Relaxed structures: Cmcm TaB(010) on P4mm BaTiO3(100)

8 cells of TaB(010) on 5 of BaTiO3(100), with [10-1] along [02-1]; the film is strained by +0.0% and −2.7% in the plane and +0.9% along its normal. The learned potential PET-MAD placed the film on the substrate, for up to three pairs of terminations. DFT then relaxed up to 6 Å on each side of the interface, with the rest of the substrate held and the rest of the film rigid, and the same atoms of each slab alone.

The interface (48 B, 25 Ba, 75 O, 48 Ta and 25 Ti atoms), relaxed in r2SCAN+rVV10:
221
Lattice="-7.9523 4.0379 0 -3.9762 -8.0758 0 0 0 44.8" pbc="T T F"
Ba -3.967 -8.055 6.844
O -5.971 -6.108 6.799
Ba -7.943 -4.018 6.844
Ba -3.967 -4.018 6.844
O -9.947 -2.07 6.799
O -5.971 -2.07 6.799
O -1.995 -2.07 6.799
Ba -7.943 0.02 6.844
Ba -3.966 0.02 6.844
O -5.971 1.968 6.799
O -3.985 -6.096 8.709
Ti -5.949 -6.001 8.692
O -9.943 -4.107 8.702
O -5.966 -4.107 8.702
O -7.961 -2.058 8.709
O -3.985 -2.058 8.709
Ti -9.925 -1.964 8.692
Ti -5.949 -1.964 8.692
Ti -1.972 -1.964 8.692
O -9.943 -0.069 8.702
O -5.966 -0.069 8.702
O -1.99 -0.069 8.702
O -7.961 1.98 8.709
O -3.985 1.98 8.709
Ti -5.949 2.074 8.692
Ba -3.973 -8.062 10.749
O -5.966 -6.103 10.739
Ba -7.949 -4.024 10.749
Ba -3.973 -4.024 10.749
O -9.943 -2.065 10.739
O -5.966 -2.065 10.739
O -1.99 -2.065 10.739
Ba -7.949 0.014 10.749
Ba -3.973 0.014 10.749
O -5.966 1.973 10.739
O -3.976 -6.101 12.709
Ti -5.964 -5.989 12.709
O -9.94 -4.123 12.709
O -5.964 -4.123 12.709
O -7.952 -2.064 12.709
O -3.976 -2.063 12.709
Ti -9.94 -1.951 12.709
Ti -5.964 -1.951 12.709
Ti -1.988 -1.951 12.709
O -9.94 -0.085 12.709
O -5.964 -0.085 12.709
O -1.988 -0.085 12.709
O -7.952 1.974 12.709
O -3.976 1.974 12.709
Ti -5.964 2.087 12.709
Ba -3.976 -8.063 14.697
O -5.964 -6.101 14.697
Ba -7.952 -4.025 14.697
Ba -3.976 -4.025 14.697
O -9.94 -2.064 14.697
O -5.964 -2.063 14.697
O -1.988 -2.063 14.697
Ba -7.952 0.013 14.697
Ba -3.976 0.013 14.697
O -5.964 1.974 14.697
O -3.976 -6.101 16.686
Ti -5.964 -5.989 16.686
O -9.94 -4.123 16.686
O -5.964 -4.123 16.686
O -7.952 -2.064 16.686
O -3.976 -2.063 16.686
Ti -9.94 -1.951 16.686
Ti -5.964 -1.951 16.686
Ti -1.988 -1.951 16.686
O -9.94 -0.085 16.686
O -5.964 -0.085 16.686
O -1.988 -0.085 16.686
O -7.952 1.974 16.686
O -3.976 1.974 16.686
Ti -5.964 2.087 16.686
Ba -3.976 -8.063 18.674
O -5.964 -6.101 18.674
Ba -7.952 -4.025 18.674
Ba -3.976 -4.025 18.674
O -9.94 -2.064 18.674
O -5.964 -2.063 18.674
O -1.988 -2.063 18.674
Ba -7.952 0.013 18.674
Ba -3.976 0.013 18.674
O -5.964 1.974 18.674
O -7.962 -2.053 20.645
Ti -9.938 -1.971 20.615
Ti -1.998 -1.966 20.62
Ti -5.976 2.068 20.638
O -3.962 -6.11 20.67
Ti -5.919 -5.999 20.674
O -9.952 -4.12 20.668
O -5.94 -4.104 20.669
O -3.976 -2.057 20.704
Ti -6.001 -1.959 20.662
O -9.945 -0.08 20.71
O -5.981 -0.074 20.657
O -1.979 -0.086 20.673
O -7.967 1.97 20.692
O -3.974 1.98 20.674
Ba -7.902 -4.06 22.503
Ba -4.013 0.012 22.476
Ba -3.951 -4.044 22.644
O -9.917 -2.138 22.646
O -5.89 -6.042 22.662
O -6.082 -2.03 22.698
O -2.008 -2.017 22.721
Ba -7.989 0.085 22.715
O -5.96 1.951 22.658
Ba -7.964 3.971 22.66
Ti -9.887 -2.349 24.528
Ti -2.36 -1.596 24.583
Ti -5.492 1.91 24.593
O -3.844 -6.068 24.729
Ti -5.791 -5.895 24.739
O -7.779 -5.461 24.718
O -10.223 -4.332 24.739
O -4.078 -2.336 24.699
Ti -6.145 -2.018 24.73
O -5.698 -0.046 24.668
O -2.403 0.271 24.742
O -9.305 -0.576 24.89
O -5.817 -3.965 25.094
O -8.008 -2.708 25.07
O -8.46 2.185 25.197
Ta -7.568 -4.322 26.585
Ta -4.498 -3.187 26.658
Ta -8.573 -1.24 26.717
Ta -6.704 2.852 26.697
Ta -3.642 -6.295 26.805
Ta -5.635 -0.211 26.759
Ta -2.59 0.706 26.834
Ta -1.503 -2.298 26.914
B -6.559 -2.259 27.549
B -4.601 1.802 27.516
B -5.611 -5.298 27.556
B -2.611 -4.276 27.612
B -9.565 -3.281 27.575
B -3.601 -1.256 27.602
B -7.541 0.727 27.633
B -0.64 -0.204 27.657
B -7.094 -5.805 28.54
B -8.06 -2.787 28.496
B -5.083 -1.759 28.537
B -6.078 1.289 28.542
B -4.104 -4.769 28.566
B -11.057 -3.773 28.589
B -2.115 -0.744 28.64
B -9.056 0.228 28.651
Ta -9.064 -4.78 29.318
Ta -6.091 -3.784 29.303
Ta -10.052 -1.78 29.336
Ta -5.094 -6.784 29.363
Ta -3.107 -2.769 29.37
Ta -7.073 -0.775 29.35
Ta -4.108 0.27 29.352
Ta -8.069 2.273 29.377
Ta -7.083 -5.793 31.181
Ta -4.098 -4.787 31.185
Ta -11.05 -3.78 31.188
Ta -8.066 -2.778 31.184
Ta -5.09 -1.766 31.183
Ta -2.11 -0.75 31.192
Ta -9.065 0.252 31.192
Ta -6.082 1.266 31.183
B -5.09 -6.809 31.936
B -9.066 -4.79 31.936
B -6.084 -3.781 31.936
B -3.102 -2.771 31.936
B -10.06 -1.762 31.936
B -7.078 -0.752 31.936
B -4.096 0.257 31.936
B -8.072 2.276 31.936
B -3.598 -6.304 32.976
B -7.574 -4.285 32.976
B -4.592 -3.276 32.976
B -1.61 -2.266 32.976
B -8.569 -1.257 32.976
B -5.586 -0.247 32.976
B -2.604 0.762 32.976
B -6.58 2.781 32.976
Ta -5.587 -5.295 33.72
Ta -2.605 -4.285 33.72
Ta -9.563 -3.276 33.72
Ta -6.581 -2.266 33.72
Ta -3.599 -1.257 33.72
Ta -0.617 -0.247 33.72
Ta -7.575 0.762 33.72
Ta -4.593 1.772 33.72
Ta -3.599 -6.305 35.53
Ta -7.575 -4.286 35.53
Ta -4.593 -3.277 35.53
Ta -1.611 -2.267 35.53
Ta -8.57 -1.258 35.53
Ta -5.587 -0.248 35.53
Ta -2.605 0.761 35.53
Ta -6.582 2.78 35.53
B -5.589 -5.296 36.303
B -2.606 -4.286 36.303
B -9.565 -3.277 36.303
B -6.583 -2.267 36.303
B -3.6 -1.258 36.303
B -0.618 -0.248 36.303
B -7.577 0.761 36.303
B -4.595 1.771 36.303
B -7.08 -5.803 37.261
B -4.098 -4.793 37.261
B -11.056 -3.784 37.261
B -8.074 -2.774 37.261
B -5.092 -1.765 37.261
B -2.11 -0.755 37.261
B -9.068 0.254 37.261
B -6.086 1.264 37.261
Ta -5.093 -6.81 38.058
Ta -9.069 -4.791 38.058
Ta -6.087 -3.782 38.058
Ta -3.105 -2.772 38.058
Ta -10.063 -1.763 38.058
Ta -7.081 -0.754 38.058
Ta -4.099 0.256 38.058
Ta -8.075 2.275 38.058

The strained slab of Cmcm TaB(010) alone (48 B and 48 Ta atoms), relaxed in r2SCAN+rVV10:
96
Lattice="-7.9523 4.0379 0 -3.9762 -8.0758 0 0 0 25.6" pbc="T T F"
Ta -3.629 -6.254 7.152
Ta -7.605 -4.235 7.152
Ta -4.623 -3.226 7.152
Ta -1.641 -2.216 7.152
Ta -8.599 -1.207 7.152
Ta -5.617 -0.197 7.152
Ta -2.635 0.812 7.152
Ta -6.611 2.831 7.152
B -5.617 -5.245 7.924
B -2.635 -4.235 7.925
B -9.593 -3.226 7.925
B -6.611 -2.216 7.925
B -3.629 -1.207 7.925
B -0.647 -0.197 7.925
B -7.605 0.812 7.925
B -4.623 1.822 7.924
B -7.108 -5.749 8.891
B -4.126 -4.74 8.891
B -11.084 -3.731 8.891
B -8.102 -2.721 8.891
B -5.12 -1.712 8.891
B -2.138 -0.702 8.891
B -9.096 0.307 8.891
B -6.114 1.317 8.891
Ta -5.12 -6.759 9.685
Ta -9.096 -4.74 9.685
Ta -6.114 -3.73 9.685
Ta -3.132 -2.721 9.685
Ta -10.09 -1.711 9.685
Ta -7.108 -0.702 9.685
Ta -4.126 0.307 9.685
Ta -8.102 2.327 9.685
Ta -7.108 -5.749 11.541
Ta -4.126 -4.74 11.541
Ta -11.084 -3.73 11.541
Ta -8.102 -2.721 11.541
Ta -5.12 -1.711 11.541
Ta -2.138 -0.702 11.541
Ta -9.096 0.307 11.541
Ta -6.114 1.317 11.541
B -5.12 -6.759 12.282
B -9.096 -4.74 12.282
B -6.114 -3.73 12.282
B -3.132 -2.721 12.282
B -10.09 -1.712 12.282
B -7.108 -0.702 12.282
B -4.126 0.307 12.282
B -8.102 2.326 12.282
B -3.628 -6.254 13.322
B -7.605 -4.235 13.322
B -4.622 -3.225 13.322
B -1.64 -2.216 13.322
B -8.598 -1.206 13.322
B -5.616 -0.197 13.322
B -2.634 0.813 13.322
B -6.61 2.832 13.322
Ta -5.617 -5.245 14.066
Ta -2.635 -4.235 14.066
Ta -9.593 -3.226 14.066
Ta -6.611 -2.216 14.066
Ta -3.629 -1.207 14.066
Ta -0.647 -0.197 14.066
Ta -7.605 0.812 14.066
Ta -4.623 1.822 14.066
Ta -3.629 -6.255 15.877
Ta -7.605 -4.236 15.877
Ta -4.623 -3.227 15.877
Ta -1.641 -2.217 15.877
Ta -8.6 -1.208 15.877
Ta -5.617 -0.198 15.877
Ta -2.635 0.811 15.877
Ta -6.612 2.83 15.877
B -5.619 -5.245 16.649
B -2.636 -4.236 16.649
B -9.595 -3.227 16.649
B -6.613 -2.217 16.649
B -3.631 -1.208 16.649
B -0.648 -0.198 16.649
B -7.607 0.811 16.649
B -4.625 1.821 16.649
B -7.11 -5.753 17.607
B -4.128 -4.743 17.607
B -11.086 -3.734 17.607
B -8.104 -2.724 17.607
B -5.122 -1.715 17.607
B -2.14 -0.705 17.607
B -9.098 0.304 17.607
B -6.116 1.314 17.607
Ta -5.123 -6.76 18.404
Ta -9.099 -4.741 18.404
Ta -6.117 -3.732 18.404
Ta -3.135 -2.722 18.404
Ta -10.093 -1.713 18.404
Ta -7.111 -0.703 18.404
Ta -4.129 0.306 18.404
Ta -8.105 2.325 18.404

The interface (48 B, 25 Ba, 75 O, 48 Ta and 25 Ti atoms), relaxed in r2SCAN+rVV10:
221
Lattice="-7.9523 4.0379 0 -3.9762 -8.0758 0 0 0 44.8" pbc="T T F"
Ba -3.967 -8.055 6.707
O -5.971 -6.108 6.661
Ba -7.943 -4.018 6.707
Ba -3.967 -4.018 6.707
O -9.947 -2.07 6.661
O -5.971 -2.07 6.661
O -1.995 -2.07 6.661
Ba -7.943 0.02 6.707
Ba -3.966 0.02 6.707
O -5.971 1.968 6.661
O -3.985 -6.096 8.572
Ti -5.949 -6.001 8.554
O -9.943 -4.107 8.564
O -5.966 -4.107 8.564
O -7.961 -2.058 8.572
O -3.985 -2.058 8.572
Ti -9.925 -1.964 8.554
Ti -5.949 -1.964 8.554
Ti -1.972 -1.964 8.554
O -9.943 -0.069 8.564
O -5.966 -0.069 8.564
O -1.99 -0.069 8.564
O -7.961 1.98 8.572
O -3.985 1.98 8.572
Ti -5.949 2.074 8.554
Ba -3.973 -8.062 10.612
O -5.966 -6.103 10.602
Ba -7.949 -4.024 10.612
Ba -3.973 -4.024 10.612
O -9.943 -2.065 10.602
O -5.966 -2.065 10.602
O -1.99 -2.065 10.602
Ba -7.949 0.014 10.612
Ba -3.973 0.014 10.612
O -5.966 1.973 10.602
O -3.976 -6.101 12.572
Ti -5.964 -5.989 12.572
O -9.94 -4.123 12.572
O -5.964 -4.123 12.572
O -7.952 -2.064 12.572
O -3.976 -2.063 12.572
Ti -9.94 -1.951 12.572
Ti -5.964 -1.951 12.572
Ti -1.988 -1.951 12.572
O -9.94 -0.085 12.572
O -5.964 -0.085 12.572
O -1.988 -0.085 12.572
O -7.952 1.974 12.572
O -3.976 1.974 12.572
Ti -5.964 2.087 12.572
Ba -3.976 -8.063 14.56
O -5.964 -6.101 14.56
Ba -7.952 -4.025 14.56
Ba -3.976 -4.025 14.56
O -9.94 -2.064 14.56
O -5.964 -2.063 14.56
O -1.988 -2.063 14.56
Ba -7.952 0.013 14.56
Ba -3.976 0.013 14.56
O -5.964 1.974 14.56
O -3.976 -6.101 16.548
Ti -5.964 -5.989 16.548
O -9.94 -4.123 16.548
O -5.964 -4.123 16.548
O -7.952 -2.064 16.548
O -3.976 -2.063 16.548
Ti -9.94 -1.951 16.548
Ti -5.964 -1.951 16.548
Ti -1.988 -1.951 16.548
O -9.94 -0.085 16.548
O -5.964 -0.085 16.548
O -1.988 -0.085 16.548
O -7.952 1.974 16.548
O -3.976 1.974 16.548
Ti -5.964 2.087 16.548
Ba -3.976 -8.063 18.536
O -5.964 -6.101 18.536
Ba -7.952 -4.025 18.536
Ba -3.976 -4.025 18.536
O -9.94 -2.064 18.536
O -5.964 -2.063 18.536
O -1.988 -2.063 18.536
Ba -7.952 0.013 18.536
Ba -3.976 0.013 18.536
O -5.964 1.974 18.536
O -3.985 -6.098 20.484
Ti -5.986 -5.927 20.516
O -9.919 -4.135 20.483
O -5.949 -4.082 20.488
Ti -6.003 -1.963 20.527
Ti -2.034 -1.964 20.51
Ti -10.022 -1.948 20.529
O -5.958 -0.102 20.495
O -7.919 1.958 20.491
O -3.922 1.951 20.498
Ti -6.006 2.055 20.543
O -7.919 -2.055 20.593
O -3.916 -2.087 20.555
O -9.943 -0.113 20.55
O -1.976 -0.11 20.574
Ba -11.9 -4.04 22.347
Ba -7.988 -4.107 22.39
O -6.009 -5.86 22.539
O -10.142 -2.173 22.524
O -1.823 -2.139 22.543
O -5.83 -1.982 22.541
Ba -7.99 0 22.497
Ba -4.023 -0.014 22.469
O -5.935 1.946 22.481
Ba -3.887 -3.963 22.845
O -8.05 -2.147 23.984
O -1.947 0.1 23.966
Ti -6.379 -2.02 24.421
Ti -1.67 -1.581 24.41
Ti -6.039 -6.052 24.473
Ti -10.041 -2.389 24.517
O -5.875 -3.793 24.65
O -4.231 -6.176 24.701
O -9.149 -4.296 24.723
O -6.467 -0.023 24.683
O -3.962 1.31 24.706
Ti -5.859 1.89 24.73
O -7.687 2.623 24.704
O -3.231 -2.279 24.871
O -9.884 -0.724 24.927
B -7.747 -2.165 26.636
B -1.812 -0.151 26.639
Ta -8.781 -4.186 26.73
B -4.818 -1.18 26.732
B -6.734 -5.243 26.753
B -3.796 -4.186 26.825
B -10.704 -3.158 26.76
Ta -6.752 -0.136 26.808
B -8.777 0.887 26.76
Ta -3.799 0.895 26.79
B -5.784 1.884 26.823
Ta -7.77 2.865 26.864
Ta -4.705 -6.246 27.041
Ta -5.797 -3.246 27.022
Ta -2.848 -2.158 26.994
Ta -9.712 -1.111 27.07
Ta -6.755 -5.205 29.032
Ta -10.729 -3.19 29.047
Ta -7.749 -2.174 29.026
Ta -4.775 -1.162 29.042
Ta -1.792 -0.157 29.031
Ta -5.769 1.863 29.046
Ta -3.773 -4.198 29.089
Ta -8.748 0.856 29.054
B -4.776 -6.22 29.713
B -5.766 -3.176 29.715
B -2.782 -2.17 29.726
B -9.736 -1.172 29.72
B -7.755 2.875 29.748
B -8.738 -4.196 29.784
B -6.763 -0.158 29.769
B -3.778 0.854 29.76
B -6.271 -6.722 30.822
B -3.274 -5.718 30.837
B -10.232 -4.698 30.837
B -7.262 -3.691 30.823
B -4.277 -2.671 30.833
B -1.286 -1.663 30.826
B -8.239 -0.664 30.822
B -5.27 0.35 30.831
Ta -4.277 -7.726 31.575
Ta -8.252 -5.711 31.588
Ta -5.275 -4.702 31.571
Ta -2.279 -3.685 31.578
Ta -9.239 -2.679 31.584
Ta -6.261 -1.675 31.58
Ta -3.278 -0.663 31.576
Ta -7.25 1.361 31.584
Ta -6.261 -6.718 33.395
Ta -3.279 -5.708 33.395
Ta -10.237 -4.699 33.395
Ta -7.255 -3.689 33.395
Ta -4.273 -2.68 33.395
Ta -1.29 -1.67 33.395
Ta -8.249 -0.661 33.395
Ta -5.267 0.349 33.395
B -4.272 -7.728 34.124
B -8.248 -5.709 34.124
B -5.266 -4.699 34.124
B -2.284 -3.69 34.124
B -9.242 -2.68 34.124
B -6.26 -1.671 34.124
B -3.278 -0.661 34.124
B -7.254 1.358 34.124
B -6.757 -5.204 35.205
B -3.775 -4.195 35.205
B -10.733 -3.185 35.205
B -7.751 -2.176 35.205
B -4.769 -1.166 35.205
B -1.786 -0.157 35.205
B -8.745 0.853 35.205
B -5.763 1.862 35.205
Ta -4.769 -6.215 35.898
Ta -8.745 -4.196 35.898
Ta -5.763 -3.186 35.898
Ta -2.781 -2.177 35.898
Ta -9.739 -1.168 35.898
Ta -6.757 -0.158 35.898
Ta -3.775 0.852 35.898
Ta -7.751 2.87 35.898
Ta -6.755 -5.204 37.798
Ta -3.772 -4.195 37.798
Ta -10.731 -3.185 37.798
Ta -7.748 -2.176 37.798
Ta -4.766 -1.166 37.798
Ta -1.784 -0.157 37.798
Ta -8.742 0.853 37.798
Ta -5.76 1.862 37.798
B -4.766 -6.214 38.193
B -8.743 -4.195 38.193
B -5.761 -3.185 38.193
B -2.778 -2.176 38.193
B -9.737 -1.166 38.193
B -6.755 -0.157 38.193
B -3.772 0.853 38.193
B -7.749 2.872 38.193

The strained slab of Cmcm TaB(010) alone (48 B and 48 Ta atoms), relaxed in r2SCAN+rVV10:
96
Lattice="-7.9523 4.0379 0 -3.9762 -8.0758 0 0 0 25.6" pbc="T T F"
B -6.739 -5.222 7
B -3.757 -4.212 7
B -10.715 -3.203 7
B -7.733 -2.193 7
B -4.751 -1.184 7
B -1.769 -0.175 7
B -8.727 0.835 7
B -5.745 1.845 7
Ta -4.751 -6.231 7.458
Ta -8.727 -4.212 7.457
Ta -5.745 -3.203 7.457
Ta -2.763 -2.193 7.457
Ta -9.721 -1.184 7.457
Ta -6.739 -0.175 7.457
Ta -3.757 0.835 7.457
Ta -7.733 2.854 7.457
Ta -6.74 -5.222 9.382
Ta -3.758 -4.213 9.382
Ta -10.716 -3.203 9.382
Ta -7.734 -2.194 9.382
Ta -4.752 -1.184 9.382
Ta -1.77 -0.175 9.382
Ta -8.728 0.835 9.382
Ta -5.746 1.844 9.382
B -4.752 -6.231 10.055
B -8.728 -4.212 10.055
B -5.746 -3.203 10.055
B -2.764 -2.193 10.055
B -9.722 -1.184 10.055
B -6.74 -0.174 10.055
B -3.758 0.835 10.055
B -7.734 2.854 10.055
B -6.243 -6.736 11.169
B -3.261 -5.727 11.169
B -10.219 -4.717 11.169
B -7.237 -3.708 11.169
B -4.255 -2.698 11.169
B -1.273 -1.689 11.169
B -8.231 -0.679 11.169
B -5.249 0.33 11.169
Ta -4.255 -7.746 11.902
Ta -8.231 -5.727 11.902
Ta -5.249 -4.717 11.902
Ta -2.267 -3.708 11.902
Ta -9.225 -2.698 11.902
Ta -6.243 -1.689 11.902
Ta -3.261 -0.679 11.902
Ta -7.237 1.34 11.902
Ta -6.243 -6.736 13.712
Ta -3.261 -5.727 13.712
Ta -10.219 -4.717 13.712
Ta -7.237 -3.708 13.712
Ta -4.255 -2.698 13.712
Ta -1.273 -1.689 13.712
Ta -8.231 -0.679 13.712
Ta -5.249 0.33 13.712
B -4.254 -7.746 14.441
B -8.231 -5.727 14.441
B -5.249 -4.718 14.441
B -2.266 -3.708 14.441
B -9.225 -2.699 14.441
B -6.242 -1.689 14.441
B -3.26 -0.68 14.441
B -7.237 1.339 14.441
B -6.739 -5.222 15.522
B -3.757 -4.213 15.522
B -10.715 -3.203 15.522
B -7.733 -2.194 15.522
B -4.751 -1.184 15.522
B -1.769 -0.175 15.522
B -8.727 0.835 15.522
B -5.745 1.844 15.522
Ta -4.751 -6.233 16.216
Ta -8.727 -4.214 16.216
Ta -5.745 -3.205 16.216
Ta -2.763 -2.195 16.216
Ta -9.721 -1.186 16.216
Ta -6.739 -0.176 16.216
Ta -3.757 0.833 16.216
Ta -7.733 2.852 16.216
Ta -6.737 -5.223 18.115
Ta -3.754 -4.213 18.115
Ta -10.713 -3.204 18.115
Ta -7.731 -2.194 18.115
Ta -4.748 -1.185 18.115
Ta -1.766 -0.175 18.115
Ta -8.725 0.834 18.115
Ta -5.742 1.844 18.115
B -4.748 -6.232 18.51
B -8.725 -4.213 18.51
B -5.743 -3.204 18.51
B -2.76 -2.194 18.51
B -9.719 -1.185 18.51
B -6.737 -0.175 18.51
B -3.755 0.834 18.51
B -7.731 2.853 18.51
